Relaxed crystal structures

Zn2Si2SbAs3 (C2), relaxed in HSE06:
{"group": "C2", "cell": {"a": 12.499, "b": 5.731, "c": 5.764, "beta": 116.72}, "sites": [["Zn", "4c", 0.1304, 0, 0.8674], ["Si", "4c", 0.1291, 0.5252, 0.3904], ["Sb", "2a", 0, 0.2733, 0], ["As", "2b", 0, 0.7526, 0.5], ["As", "4c", 0.2499, 0.2659, 0.7329]]}

Zn2Si2BiAs3 (C2), relaxed in HSE06:
{"group": "C2", "cell": {"a": 12.589, "b": 5.759, "c": 5.828, "beta": 116.62}, "sites": [["Zn", "4c", 0.1354, 0, 0.8607], ["Si", "4c", 0.1293, 0.5348, 0.3916], ["Bi", "2a", 0, 0.2685, 0], ["As", "2b", 0, 0.759, 0.5], ["As", "4c", 0.2508, 0.2763, 0.7316]]}

Cd2Si2BiAs3 (C2), relaxed in HSE06:
{"group": "C2", "cell": {"a": 12.714, "b": 6.013, "c": 6.141, "beta": 117.42}, "sites": [["Cd", "4c", 0.1361, 0, 0.8604], ["Si", "4c", 0.1299, 0.5329, 0.3912], ["Bi", "2a", 0, 0.2918, 0], ["As", "2b", 0, 0.7332, 0.5], ["As", "4c", 0.2522, 0.2797, 0.7084]]}

Zn2Ge2SbAs3 (C2), relaxed in HSE06:
{"group": "C2", "cell": {"a": 12.782, "b": 5.801, "c": 5.826, "beta": 116.55}, "sites": [["Zn", "4c", 0.1309, 0, 0.8677], ["Ge", "4c", 0.1284, 0.5248, 0.3889], ["Sb", "2a", 0, 0.2623, 0], ["As", "2b", 0, 0.7637, 0.5], ["As", "4c", 0.2498, 0.2651, 0.7437]]}
